Relaxed structures from a DFT study of these cases:
- tricarbonyl(2,3-dimethylbutadiene)ruthenium adsorbed on a full inhibitor layer of 3-hexyne (bound by hexyne → C6H9* + ½ H2; 2.8 per nm²) on bare TiN(100)
- the reaction Ru(dmbd)(CO)3 → Ru(dmbd)(CO)2* + CO* (Ru(dmbd)(CO)3 = tricarbonyl(2,3-dimethylbutadiene)ruthenium) at a full inhibitor layer of 3-hexyne (bound by hexyne → C6H9* + ½ H2; 2.8 per nm²) on bare TiN(100)
- tricarbonyl(2,3-dimethylbutadiene)ruthenium adsorbed on a full inhibitor layer of 3-hexyne (bound by hexyne → C6H9* + ½ H2; 2.8 per nm²), less one molecule per cell, on bare TiN(100)

They can include metastable forms and reference structures, such as a clean host or a free molecule. Learned potentials proposed many of the starting structures, and made any amorphous part.

A slab (C30H45N80Ti80), relaxed in r2SCAN+rVV10 with the first 80 atoms held:
235
Lattice="13.3585 0 0 0 13.3585 0 0 0 25" pbc="T T F"
N 0 0 6
N 6.679 0 6
Ti 4.676 0.668 6
Ti 11.355 0.668 6
N 2.672 1.336 6
N 9.351 1.336 6
Ti 0.668 2.004 6
Ti 7.347 2.004 6
N 5.343 2.672 6
N 12.023 2.672 6
Ti 3.34 3.34 6
Ti 10.019 3.34 6
N 1.336 4.008 6
N 8.015 4.008 6
Ti 6.011 4.676 6
Ti 12.691 4.676 6
N 4.008 5.343 6
N 10.687 5.343 6
Ti 2.004 6.011 6
Ti 8.683 6.011 6
N 0 6.679 6
N 6.679 6.679 6
Ti 4.676 7.347 6
Ti 11.355 7.347 6
N 2.672 8.015 6
N 9.351 8.015 6
Ti 0.668 8.683 6
Ti 7.347 8.683 6
N 5.343 9.351 6
N 12.023 9.351 6
Ti 3.34 10.019 6
Ti 10.019 10.019 6
N 1.336 10.687 6
N 8.015 10.687 6
Ti 6.011 11.355 6
Ti 12.691 11.355 6
N 4.008 12.023 6
N 10.687 12.023 6
Ti 2.004 12.691 6
Ti 8.683 12.691 6
Ti 0 0 8.112
Ti 6.679 0 8.112
N 4.676 0.668 8.112
N 11.355 0.668 8.112
Ti 2.672 1.336 8.112
Ti 9.351 1.336 8.112
N 0.668 2.004 8.112
N 7.347 2.004 8.112
Ti 5.343 2.672 8.112
Ti 12.023 2.672 8.112
N 3.34 3.34 8.112
N 10.019 3.34 8.112
Ti 1.336 4.008 8.112
Ti 8.015 4.008 8.112
N 6.011 4.676 8.112
N 12.691 4.676 8.112
Ti 4.008 5.343 8.112
Ti 10.687 5.343 8.112
N 2.004 6.011 8.112
N 8.683 6.011 8.112
Ti 0 6.679 8.112
Ti 6.679 6.679 8.112
N 4.676 7.347 8.112
N 11.355 7.347 8.112
Ti 2.672 8.015 8.112
Ti 9.351 8.015 8.112
N 0.668 8.683 8.112
N 7.347 8.683 8.112
Ti 5.343 9.351 8.112
Ti 12.023 9.351 8.112
N 3.34 10.019 8.112
N 10.019 10.019 8.112
Ti 1.336 10.687 8.112
Ti 8.015 10.687 8.112
N 6.011 11.355 8.112
N 12.691 11.355 8.112
Ti 4.008 12.023 8.112
Ti 10.687 12.023 8.112
N 2.004 12.691 8.112
N 8.683 12.691 8.112
N 13.351 0.002 10.24
Ti 4.702 0.658 10.219
Ti 11.333 0.692 10.243
N 2.674 1.333 10.234
Ti 0.649 2.005 10.217
Ti 7.368 1.983 10.226
N 5.351 2.676 10.237
Ti 10.046 3.342 10.241
Ti 3.348 3.36 10.216
N 1.334 4.015 10.236
N 8.016 4.008 10.241
Ti 5.991 4.708 10.22
Ti 12.664 4.668 10.217
N 4.004 5.353 10.247
Ti 2.033 6.027 10.242
Ti 8.691 6.016 10.246
N 0.006 6.681 10.238
Ti 11.351 7.322 10.236
N 9.344 8.014 10.248
Ti 0.689 8.71 10.209
Ti 7.316 8.674 10.246
N 12.016 9.348 10.237
Ti 9.99 10.023 10.23
N 1.346 10.689 10.242
Ti 6.035 11.348 10.246
Ti 12.713 11.352 10.223
N 4.014 12.017 10.248
N 10.684 12.026 10.245
Ti 1.996 12.663 10.219
Ti 8.657 12.696 10.233
N 6.677 13.356 10.245
N 9.353 1.336 10.255
N 12.026 2.668 10.251
N 10.682 5.34 10.258
N 6.679 6.68 10.262
Ti 4.678 7.356 10.26
N 2.674 8.017 10.261
N 5.34 9.354 10.262
Ti 3.346 10 10.25
N 8.014 10.679 10.25
Ti 2.674 1.337 12.21
Ti 5.345 2.672 12.222
Ti 1.339 4.007 12.218
Ti 8.019 4.019 12.223
Ti 13.351 6.68 12.237
Ti 9.358 8 12.247
Ti 12.021 9.357 12.217
Ti 4.007 12.023 12.24
Ti 10.689 12.029 12.231
Ti 0.002 13.357 12.229
N 0.692 1.996 12.329
N 7.34 2.035 12.309
N 9.999 3.322 12.331
N 6.022 4.651 12.303
N 12.716 4.695 12.294
N 1.995 6.004 12.349
N 0.632 8.682 12.268
N 7.358 8.658 12.326
N 3.356 10.031 12.343
N 10.032 10.015 12.346
Ti 8.015 10.676 12.346
N 6.007 11.383 12.321
N 8.694 12.672 12.326
Ti 6.674 0.01 12.395
N 4.662 0.677 12.358
N 11.364 0.663 12.379
Ti 9.33 1.328 12.372
Ti 12.043 2.677 12.363
N 3.332 3.323 12.355
Ti 3.996 5.329 12.389
Ti 10.709 5.318 12.416
N 8.685 6.002 12.379
Ti 6.639 6.663 12.387
N 4.661 7.374 12.364
N 11.358 7.351 12.396
Ti 2.646 8.034 12.355
Ti 1.33 10.707 12.401
N 12.679 11.36 12.374
N 2.007 12.705 12.373
Ti 5.345 9.367 12.47
C 6.692 0.222 14.643
C 4.077 5.22 14.644
H 0.934 6.111 14.607
C 1.384 10.551 14.627
C 12.532 2.851 14.706
C 10.784 4.816 14.718
H 13.235 7.557 14.698
C 5.675 9.629 14.69
C 7.856 0.69 14.833
C 9.153 1.106 14.821
C 11.664 3.739 14.796
H 9.752 4.469 14.754
C 5.165 5.839 14.827
C 6.415 6.38 14.813
C 1.977 8.015 14.8
H 8.985 8.395 14.842
C 1.746 9.343 14.82
C 6.882 10.054 14.793
C 8.177 10.399 14.836
H 7.511 4.513 14.925
H 10.222 9.671 14.927
H 10.168 12.539 14.87
H 13.219 0.874 15.022
H 1.1 2.083 15.049
H 9.334 2.166 15.012
H 2.156 4.322 14.954
H 6.493 7.447 15.029
H 2.965 7.623 15.026
H 8.407 11.452 14.985
H 4.645 0.415 15.13
H 11.218 0.579 15.108
H 8.502 5.974 15.117
C 0.805 7.1 15.06
H 3.935 2.57 15.21
C 10.236 0.173 15.334
H 10.766 6.934 15.278
C 9.22 9.386 15.255
H 0.041 12.01 15.346
C 0.069 1.891 15.376
C 7.542 5.525 15.354
H 5.313 12.186 15.404
H 1.716 12.499 15.392
C 3.078 4.534 15.514
C 5.53 13.255 15.519
C 1.05 11.646 15.587
C 11.046 5.962 15.693
H 3.896 9.991 15.8
H 4.482 8.36 15.897
C 4.813 9.403 15.904
C 3.647 3.218 16.044
H 12.1 6.01 15.954
H 0.652 6.927 16.131
H 9.244 9.26 16.343
H 10.169 0.014 16.416
H 2.783 5.177 16.351
H 7.485 5.4 16.441
H 4.54 3.402 16.643
H 10.488 5.826 16.626
H 2.917 2.686 16.658
C 13.344 1.934 16.899
C 5.739 0.241 16.989
H 5.936 1.308 17.109
C 1.121 11.245 17.057
H 12.338 1.683 17.237
C 5.492 9.696 17.237
H 0.69 1.228 17.344
H 0.223 2.936 17.263
H 0.446 10.41 17.257
H 5.832 10.732 17.288
H 2.132 10.924 17.319
H 6.368 9.056 17.371
H 6.596 13.056 17.391
H 4.859 13.342 17.586
H 0.844 12.073 17.712
H 4.811 9.518 18.072

A slab (C33H46N80O3RuTi80), relaxed in r2SCAN+rVV10 with the first 80 atoms held:
243
Lattice="13.3585 0 0 0 13.3585 0 0 0 27.5" pbc="T T F"
N 0 0 6
N 6.679 0 6
Ti 4.676 0.668 6
Ti 11.355 0.668 6
N 2.672 1.336 6
N 9.351 1.336 6
Ti 0.668 2.004 6
Ti 7.347 2.004 6
N 5.343 2.672 6
N 12.023 2.672 6
Ti 3.34 3.34 6
Ti 10.019 3.34 6
N 1.336 4.008 6
N 8.015 4.008 6
Ti 6.011 4.676 6
Ti 12.691 4.676 6
N 4.008 5.343 6
N 10.687 5.343 6
Ti 2.004 6.011 6
Ti 8.683 6.011 6
N 0 6.679 6
N 6.679 6.679 6
Ti 4.676 7.347 6
Ti 11.355 7.347 6
N 2.672 8.015 6
N 9.351 8.015 6
Ti 0.668 8.683 6
Ti 7.347 8.683 6
N 5.343 9.351 6
N 12.023 9.351 6
Ti 3.34 10.019 6
Ti 10.019 10.019 6
N 1.336 10.687 6
N 8.015 10.687 6
Ti 6.011 11.355 6
Ti 12.691 11.355 6
N 4.008 12.023 6
N 10.687 12.023 6
Ti 2.004 12.691 6
Ti 8.683 12.691 6
Ti 0 0 8.112
Ti 6.679 0 8.112
N 4.676 0.668 8.112
N 11.355 0.668 8.112
Ti 2.672 1.336 8.112
Ti 9.351 1.336 8.112
N 0.668 2.004 8.112
N 7.347 2.004 8.112
Ti 5.343 2.672 8.112
Ti 12.023 2.672 8.112
N 3.34 3.34 8.112
N 10.019 3.34 8.112
Ti 1.336 4.008 8.112
Ti 8.015 4.008 8.112
N 6.011 4.676 8.112
N 12.691 4.676 8.112
Ti 4.008 5.343 8.112
Ti 10.687 5.343 8.112
N 2.004 6.011 8.112
N 8.683 6.011 8.112
Ti 0 6.679 8.112
Ti 6.679 6.679 8.112
N 4.676 7.347 8.112
N 11.355 7.347 8.112
Ti 2.672 8.015 8.112
Ti 9.351 8.015 8.112
N 0.668 8.683 8.112
N 7.347 8.683 8.112
Ti 5.343 9.351 8.112
Ti 12.023 9.351 8.112
N 3.34 10.019 8.112
N 10.019 10.019 8.112
Ti 1.336 10.687 8.112
Ti 8.015 10.687 8.112
N 6.011 11.355 8.112
N 12.691 11.355 8.112
Ti 4.008 12.023 8.112
Ti 10.687 12.023 8.112
N 2.004 12.691 8.112
N 8.683 12.691 8.112
N 6.679 0 10.244
Ti 4.699 0.656 10.215
Ti 11.334 0.694 10.244
N 2.673 1.337 10.232
Ti 0.647 2.007 10.215
Ti 7.369 1.988 10.22
N 5.351 2.675 10.236
Ti 10.044 3.337 10.24
Ti 3.346 3.353 10.216
N 1.333 4.013 10.237
N 8.016 4.01 10.241
Ti 5.987 4.708 10.221
Ti 12.66 4.668 10.214
N 4.006 5.348 10.245
Ti 2.04 6.018 10.236
Ti 8.694 6.013 10.243
N 0.007 6.677 10.236
Ti 11.35 7.34 10.235
N 2.674 8.017 10.242
Ti 0.664 8.695 10.225
N 12.014 9.347 10.232
Ti 3.37 9.995 10.243
Ti 10.003 10.018 10.239
N 1.345 10.685 10.238
Ti 12.684 11.344 10.229
Ti 6.032 11.353 10.241
N 4.011 12.017 10.243
N 10.678 12.028 10.248
Ti 2.001 12.687 10.216
Ti 8.661 12.695 10.238
N 13.348 13.357 10.24
N 9.352 1.336 10.256
N 12.025 2.669 10.25
N 10.682 5.342 10.254
N 6.685 6.68 10.26
Ti 4.687 7.348 10.25
N 9.34 8.015 10.25
Ti 7.312 8.683 10.25
N 5.344 9.353 10.26
N 8.016 10.682 10.253
Ti 2.67 1.335 12.212
Ti 5.343 2.672 12.22
Ti 1.338 4.011 12.221
Ti 8.019 4.023 12.223
Ti -0.001 6.685 12.214
Ti 9.35 7.999 12.242
Ti 1.336 10.69 12.226
Ti 4.005 12.027 12.233
Ti 10.685 12.032 12.236
Ti 0.002 13.354 12.226
N 4.658 0.674 12.343
N 0.69 1.994 12.329
N 7.337 2.038 12.295
N 10.001 3.33 12.344
N 6.023 4.649 12.311
N 12.719 4.696 12.287
N 4.671 7.368 12.34
Ti 2.68 8.006 12.284
N 7.359 8.662 12.341
Ti 12.012 9.358 12.268
N 6.001 11.387 12.315
N 8.689 12.681 12.341
Ti 6.672 0.019 12.375
N 11.36 0.661 12.388
Ti 9.323 1.334 12.378
Ti 12.044 2.666 12.364
N 3.333 3.321 12.364
Ti 3.998 5.314 12.391
Ti 10.712 5.31 12.403
N 1.99 6.004 12.362
N 8.688 6.002 12.378
Ti 6.638 6.665 12.378
N 11.356 7.339 12.366
N 0.664 8.685 12.351
N 3.329 10.033 12.384
N 10.02 10.014 12.357
Ti 8.005 10.685 12.353
N 12.692 11.364 12.386
N 2.001 12.694 12.393
Ti 5.341 9.371 12.457
O 12.084 9.317 14.549
C 6.591 0.285 14.646
C 4.058 5.322 14.644
O 2.488 7.973 14.576
C 12.517 2.838 14.681
C 10.961 4.953 14.733
C 5.625 9.62 14.685
C 7.735 0.789 14.829
C 9.027 1.237 14.802
C 11.737 3.806 14.802
C 5.184 5.873 14.835
C 6.437 6.399 14.829
C 6.791 10.143 14.79
H 4.271 1.763 14.856
C 8.048 10.597 14.863
H 4.734 12.636 14.936
H 1.068 2.014 14.976
H 9.17 2.309 14.96
H 7.616 4.579 14.966
H 9.922 4.764 14.998
H 6.513 7.479 14.967
H 9.122 8.712 14.97
H 8.18 11.672 14.973
H 10.069 12.704 15.008
H 1.996 5.356 15.132
H 12.558 6.385 15.075
H 11.087 0.777 15.19
H 13.136 0.882 15.232
H 8.529 6.084 15.173
H 10.936 7.062 15.222
H 10.123 10.153 15.17
H 0.882 11.805 15.248
C 10.107 0.363 15.413
C 0.064 1.927 15.412
H 2.784 3.827 15.414
C 7.584 5.591 15.393
C 11.539 6.178 15.43
C 9.154 9.721 15.398
C 2.924 4.912 15.519
C 1.945 8.443 15.477
C 12.793 9.261 15.458
C 5.378 13.352 15.463
C 4.577 1.258 15.779
H 4.492 8.281 15.872
C 4.821 9.321 15.923
H 3.906 9.926 15.904
C 1.291 11.389 16.165
H 12.118 12.154 16.209
H 3.673 1.018 16.346
H 2.359 11.543 16.278
H 5.175 1.965 16.357
H 5.669 12.858 16.397
H 10.009 0.276 16.502
H 7.511 5.467 16.48
H 11.597 6.05 16.517
H 9.076 9.605 16.486
Ru 0.815 9.308 16.732
C 0.122 2.21 16.911
C 3.106 5.272 16.991
H 0.447 3.237 17.085
H 3.219 6.353 17.111
C 5.573 9.534 17.232
C 12.436 12.057 17.247
H 6.473 8.915 17.251
H 5.888 10.574 17.348
C 0.424 11.406 17.314
H 0.824 1.538 17.412
H 12.494 2.094 17.364
H 4.007 4.801 17.389
H 2.253 4.949 17.592
H 12.486 13.066 17.664
C 0.29 7.779 17.772
H 11.667 11.507 17.789
H 2.988 10.549 17.86
H 4.96 9.259 18.093
C 2.157 10.043 18.335
O 0.024 6.887 18.436
C 0.887 10.702 18.465
H 2.445 9.384 19.146
H 12.366 10.562 19.542
C 0.08 10.593 19.724
H 0.364 9.703 20.284
H 0.285 11.46 20.36

A slab (C33H46N80O3RuTi80), relaxed in r2SCAN+rVV10 with the first 80 atoms held:
243
Lattice="13.3585 0 0 0 13.3585 0 0 0 27.5" pbc="T T F"
N 0 0 6
N 6.679 0 6
Ti 4.676 0.668 6
Ti 11.355 0.668 6
N 2.672 1.336 6
N 9.351 1.336 6
Ti 0.668 2.004 6
Ti 7.347 2.004 6
N 5.343 2.672 6
N 12.023 2.672 6
Ti 3.34 3.34 6
Ti 10.019 3.34 6
N 1.336 4.008 6
N 8.015 4.008 6
Ti 6.011 4.676 6
Ti 12.691 4.676 6
N 4.008 5.343 6
N 10.687 5.343 6
Ti 2.004 6.011 6
Ti 8.683 6.011 6
N 0 6.679 6
N 6.679 6.679 6
Ti 4.676 7.347 6
Ti 11.355 7.347 6
N 2.672 8.015 6
N 9.351 8.015 6
Ti 0.668 8.683 6
Ti 7.347 8.683 6
N 5.343 9.351 6
N 12.023 9.351 6
Ti 3.34 10.019 6
Ti 10.019 10.019 6
N 1.336 10.687 6
N 8.015 10.687 6
Ti 6.011 11.355 6
Ti 12.691 11.355 6
N 4.008 12.023 6
N 10.687 12.023 6
Ti 2.004 12.691 6
Ti 8.683 12.691 6
Ti 0 0 8.112
Ti 6.679 0 8.112
N 4.676 0.668 8.112
N 11.355 0.668 8.112
Ti 2.672 1.336 8.112
Ti 9.351 1.336 8.112
N 0.668 2.004 8.112
N 7.347 2.004 8.112
Ti 5.343 2.672 8.112
Ti 12.023 2.672 8.112
N 3.34 3.34 8.112
N 10.019 3.34 8.112
Ti 1.336 4.008 8.112
Ti 8.015 4.008 8.112
N 6.011 4.676 8.112
N 12.691 4.676 8.112
Ti 4.008 5.343 8.112
Ti 10.687 5.343 8.112
N 2.004 6.011 8.112
N 8.683 6.011 8.112
Ti 0 6.679 8.112
Ti 6.679 6.679 8.112
N 4.676 7.347 8.112
N 11.355 7.347 8.112
Ti 2.672 8.015 8.112
Ti 9.351 8.015 8.112
N 0.668 8.683 8.112
N 7.347 8.683 8.112
Ti 5.343 9.351 8.112
Ti 12.023 9.351 8.112
N 3.34 10.019 8.112
N 10.019 10.019 8.112
Ti 1.336 10.687 8.112
Ti 8.015 10.687 8.112
N 6.011 11.355 8.112
N 12.691 11.355 8.112
Ti 4.008 12.023 8.112
Ti 10.687 12.023 8.112
N 2.004 12.691 8.112
N 8.683 12.691 8.112
N 6.678 -0.001 10.246
N 13.351 0.006 10.243
Ti 4.7 0.655 10.224
Ti 11.336 0.698 10.244
N 2.672 1.337 10.243
Ti 0.642 2.013 10.229
Ti 7.369 1.986 10.232
N 5.349 2.67 10.237
Ti 3.346 3.359 10.217
N 1.333 4.01 10.239
N 8.02 4.005 10.246
Ti 5.989 4.693 10.215
Ti 12.668 4.661 10.216
N 4.004 5.348 10.24
Ti 2.026 6.007 10.231
Ti 8.687 6.01 10.246
N 0.008 6.681 10.234
Ti 4.688 7.338 10.238
Ti 11.353 7.333 10.221
N 2.676 8.017 10.246
N 9.344 8.014 10.242
Ti 0.674 8.709 10.222
Ti 7.32 8.682 10.231
N 5.34 9.351 10.247
N 12.015 9.353 10.234
Ti 3.356 10.015 10.239
Ti 9.995 10.025 10.233
N 1.345 10.688 10.233
Ti 6.035 11.354 10.242
Ti 12.703 11.357 10.225
N 4.014 12.021 10.246
N 10.682 12.03 10.247
Ti 1.997 12.676 10.226
Ti 8.656 12.694 10.235
N 9.352 1.335 10.259
N 12.023 2.672 10.253
Ti 10.047 3.337 10.251
N 10.683 5.343 10.252
N 6.685 6.674 10.257
N 8.014 10.68 10.257
Ti 0 0.007 12.232
Ti 2.672 1.335 12.223
Ti 5.342 2.674 12.221
Ti 1.335 4.011 12.23
Ti 8.029 4.012 12.244
Ti 0.005 6.696 12.225
Ti 2.675 8.016 12.238
Ti 9.35 8.013 12.237
Ti 12.022 9.354 12.216
Ti 4.012 12.023 12.237
Ti 10.685 12.02 12.238
N 7.34 2.031 12.32
N 6.016 4.646 12.283
N 12.716 4.705 12.28
Ti 10.713 5.346 12.339
Ti 6.658 6.642 12.335
N 4.669 7.357 12.334
N 11.358 7.364 12.343
N 7.356 8.651 12.303
Ti 1.333 10.693 12.284
N 6.003 11.373 12.336
N 8.689 12.664 12.322
Ti 6.675 0.012 12.405
N 4.662 0.674 12.367
N 11.363 0.666 12.368
Ti 9.337 1.327 12.365
N 0.68 2.004 12.374
Ti 12.024 2.679 12.427
N 3.333 3.328 12.366
N 10.003 3.338 12.365
Ti 3.985 5.341 12.404
N 1.993 6.017 12.377
N 8.69 6.012 12.367
N 0.663 8.68 12.372
Ti 5.339 9.346 12.402
N 3.339 10.021 12.37
N 10.028 10.015 12.36
Ti 7.996 10.669 12.361
N 12.678 11.362 12.373
N 2.006 12.704 12.381
H 8.485 4.84 14.54
C 6.769 0.203 14.641
C 12.147 3.079 14.644
C 4.11 5.375 14.624
C 5.474 9.385 14.639
O 1.255 10.685 14.555
H 13.175 6.334 14.718
H 8.854 8.25 14.678
H 11.265 0.104 14.813
C 7.954 0.624 14.85
C 11.583 4.214 14.847
H 11.877 7.558 14.835
C 6.65 9.825 14.836
C 7.948 10.216 14.84
H 9.965 12.255 14.843
C 9.27 0.945 14.85
H 7.051 3.828 14.897
C 11.181 5.496 14.915
C 5.316 5.726 14.869
C 6.641 5.947 14.915
H 10.016 9.572 14.948
H 9.561 1.977 15.055
C 7.565 4.766 15.135
H 3.866 8.099 15.15
H 8.142 11.256 15.105
H 0.523 2.044 15.243
H 2.477 4.132 15.158
C 12.209 6.579 15.186
H 7.008 6.943 15.161
C 9.021 9.205 15.202
C 10.281 13.234 15.224
H 10.173 5.721 15.258
H 5.225 12.263 15.275
H 4.83 0.607 15.366
H 2.242 5.821 15.516
C 2.993 5.02 15.554
C 4.376 8.977 15.565
H 3.625 9.776 15.571
C 5.635 13.243 15.559
C 12.917 2.32 15.691
C 1.029 10.566 15.683
H 12.419 1.369 15.909
H 7.895 4.681 16.177
H 12.418 6.656 16.259
H 9.017 8.96 16.27
H 2.707 13.107 16.281
H 10.384 13.12 16.31
H 1.162 0.476 16.743
H 0.262 4.061 16.763
C 13.141 3.104 16.982
H 4.146 3.952 17.04
C 3.424 4.771 16.995
H 5.535 7.825 16.975
C 4.846 8.672 16.983
C 6.005 13.241 17.039
C 2.089 0.056 17.127
H 6.765 12.482 17.238
H 6.414 0.851 17.333
H 3.537 11.145 17.308
H 3.905 5.661 17.406
H 5.374 9.53 17.407
O 11.043 10.404 17.415
C 12.188 10.377 17.412
H 12.189 3.317 17.473
Ru 0.738 10.422 17.545
H 2.628 0.854 17.649
H 2.572 4.52 17.631
H 4.007 8.424 17.638
H 0.419 2.562 17.686
H 5.138 13.028 17.671
C 1.094 8.547 17.76
O 1.332 7.436 17.905
H 12.837 0.332 18.006
C 2.761 11.142 18.063
C 1.863 12.261 18.055
C 0.725 12.162 18.911
H 3.058 10.679 18.996
C 13.018 13.215 18.969
H 12.08 12.791 19.326
H 13.313 0.639 19.675
C 0.619 10.956 19.685
H 1.489 10.551 20.188
H 13.047 10.809 20.222

A slab (C24H36N80Ti80), relaxed in r2SCAN+rVV10 with the first 80 atoms held:
220
Lattice="13.3585 0 0 0 13.3585 0 0 0 25" pbc="T T F"
N 0 0 6
N 6.679 0 6
Ti 4.676 0.668 6
Ti 11.355 0.668 6
N 2.672 1.336 6
N 9.351 1.336 6
Ti 0.668 2.004 6
Ti 7.347 2.004 6
N 5.343 2.672 6
N 12.023 2.672 6
Ti 3.34 3.34 6
Ti 10.019 3.34 6
N 1.336 4.008 6
N 8.015 4.008 6
Ti 6.011 4.676 6
Ti 12.691 4.676 6
N 4.008 5.343 6
N 10.687 5.343 6
Ti 2.004 6.011 6
Ti 8.683 6.011 6
N 0 6.679 6
N 6.679 6.679 6
Ti 4.676 7.347 6
Ti 11.355 7.347 6
N 2.672 8.015 6
N 9.351 8.015 6
Ti 0.668 8.683 6
Ti 7.347 8.683 6
N 5.343 9.351 6
N 12.023 9.351 6
Ti 3.34 10.019 6
Ti 10.019 10.019 6
N 1.336 10.687 6
N 8.015 10.687 6
Ti 6.011 11.355 6
Ti 12.691 11.355 6
N 4.008 12.023 6
N 10.687 12.023 6
Ti 2.004 12.691 6
Ti 8.683 12.691 6
Ti 0 0 8.112
Ti 6.679 0 8.112
N 4.676 0.668 8.112
N 11.355 0.668 8.112
Ti 2.672 1.336 8.112
Ti 9.351 1.336 8.112
N 0.668 2.004 8.112
N 7.347 2.004 8.112
Ti 5.343 2.672 8.112
Ti 12.023 2.672 8.112
N 3.34 3.34 8.112
N 10.019 3.34 8.112
Ti 1.336 4.008 8.112
Ti 8.015 4.008 8.112
N 6.011 4.676 8.112
N 12.691 4.676 8.112
Ti 4.008 5.343 8.112
Ti 10.687 5.343 8.112
N 2.004 6.011 8.112
N 8.683 6.011 8.112
Ti 0 6.679 8.112
Ti 6.679 6.679 8.112
N 4.676 7.347 8.112
N 11.355 7.347 8.112
Ti 2.672 8.015 8.112
Ti 9.351 8.015 8.112
N 0.668 8.683 8.112
N 7.347 8.683 8.112
Ti 5.343 9.351 8.112
Ti 12.023 9.351 8.112
N 3.34 10.019 8.112
N 10.019 10.019 8.112
Ti 1.336 10.687 8.112
Ti 8.015 10.687 8.112
N 6.011 11.355 8.112
N 12.691 11.355 8.112
Ti 4.008 12.023 8.112
Ti 10.687 12.023 8.112
N 2.004 12.691 8.112
N 8.683 12.691 8.112
N 6.679 0 10.246
N 13.35 0.005 10.242
Ti 4.699 0.655 10.222
Ti 11.337 0.696 10.244
N 2.673 1.34 10.24
Ti 0.642 2.012 10.228
Ti 7.369 1.987 10.231
N 5.349 2.671 10.238
Ti 3.345 3.357 10.22
N 1.333 4.01 10.24
N 8.02 4.005 10.247
Ti 5.99 4.696 10.217
Ti 12.669 4.665 10.218
N 4.004 5.346 10.241
Ti 2.027 6.008 10.232
Ti 8.688 6.009 10.246
N 0.007 6.678 10.233
Ti 4.688 7.337 10.237
Ti 11.353 7.333 10.224
N 2.675 8.017 10.245
N 9.343 8.014 10.245
Ti 0.667 8.693 10.215
Ti 7.317 8.682 10.235
N 5.342 9.351 10.247
N 12.014 9.353 10.236
Ti 3.369 10.011 10.229
Ti 9.995 10.024 10.236
N 1.344 10.688 10.238
Ti 6.037 11.357 10.24
Ti 12.688 11.361 10.219
N 4.014 12.021 10.243
N 10.679 12.03 10.246
Ti 2.002 12.691 10.216
Ti 8.661 12.692 10.237
N 9.352 1.334 10.26
N 12.023 2.672 10.253
Ti 10.047 3.336 10.25
N 10.684 5.343 10.255
N 6.685 6.675 10.258
N 8.014 10.679 10.259
Ti 0.003 0.001 12.233
Ti 2.672 1.335 12.222
Ti 5.343 2.675 12.223
Ti 1.335 4.011 12.231
Ti 8.029 4.013 12.245
Ti 0.005 6.698 12.228
Ti 2.674 8.019 12.238
Ti 9.35 8.011 12.239
Ti 12.025 9.356 12.221
Ti 1.335 10.69 12.228
Ti 4.009 12.023 12.235
Ti 10.685 12.019 12.242
N 7.341 2.032 12.319
N 6.017 4.646 12.289
N 12.718 4.7 12.28
Ti 6.656 6.645 12.345
N 4.667 7.361 12.328
N 11.358 7.363 12.345
N 7.355 8.651 12.313
N 6.002 11.376 12.33
N 8.687 12.663 12.317
Ti 6.673 0.015 12.4
N 4.66 0.674 12.361
N 11.364 0.664 12.366
Ti 9.335 1.329 12.368
N 0.683 2.001 12.366
Ti 12.027 2.672 12.424
N 3.334 3.329 12.369
N 10.004 3.337 12.369
Ti 3.984 5.341 12.405
Ti 10.718 5.338 12.35
N 1.992 6.018 12.375
N 8.692 6.011 12.367
N 0.667 8.691 12.385
Ti 5.339 9.347 12.395
N 3.327 10.026 12.371
N 10.027 10.013 12.368
Ti 7.993 10.669 12.37
N 12.69 11.358 12.387
N 2.003 12.693 12.388
C 6.735 0.21 14.639
H 8.482 4.961 14.588
C 4.1 5.419 14.622
C 5.415 9.435 14.641
C 12.19 2.998 14.654
H 13.227 6.258 14.652
H 11.221 0.04 14.78
C 7.922 0.623 14.838
C 9.245 0.924 14.825
H 11.937 7.485 14.826
H 8.892 8.353 14.799
C 6.595 9.859 14.833
C 7.888 10.281 14.824
H 9.892 12.222 14.773
C 11.642 4.137 14.853
C 11.238 5.425 14.889
C 5.297 5.802 14.855
C 6.621 6.05 14.889
H 7.063 3.939 14.958
H 9.975 9.735 15.042
H 8.033 11.338 15.05
H 9.555 1.946 15.052
H 6.962 7.06 15.116
H 0.517 1.847 15.195
H 2.544 4.115 15.229
C 7.558 4.893 15.174
C 12.276 6.501 15.151
H 3.806 8.166 15.165
H 5.195 12.236 15.197
C 10.231 13.183 15.18
H 10.238 5.651 15.256
C 8.987 9.338 15.281
H 4.79 0.568 15.38
H 2.183 5.806 15.429
H 3.488 9.874 15.371
C 4.256 9.104 15.518
C 5.599 13.2 15.534
C 2.986 5.068 15.555
C 12.931 2.163 15.659
H 12.384 1.237 15.852
H 7.865 4.853 16.225
H 12.524 6.565 16.217
H 10.328 13.04 16.263
H 8.95 9.147 16.36
H 0.408 3.799 16.802
C 13.207 2.878 16.978
C 3.395 4.979 17.022
C 4.609 8.979 16.996
C 5.964 13.113 17.012
H 5.34 8.181 17.143
H 4.158 4.211 17.16
H 6.724 12.346 17.17
H 6.368 0.706 17.365
H 3.819 5.929 17.355
H 5.046 9.908 17.366
H 12.272 3.147 17.471
H 3.725 8.749 17.597
H 5.093 12.863 17.622
H 0.428 2.25 17.659
H 2.546 4.736 17.663
